Relaxed crystal structures

AlAsO4 (P3121), relaxed in r2SCAN0:
{"group": "P3_121", "cell": {"a": 5.034, "c": 11.213}, "sites": [["Al", "3a", 0.4591, 0, "1/3"], ["As", "3b", 0.4574, 0, "5/6"], ["O", "6c", 0.1143, 0.7045, 0.2793], ["O", "6c", 0.1241, 0.7175, 0.7851]]}
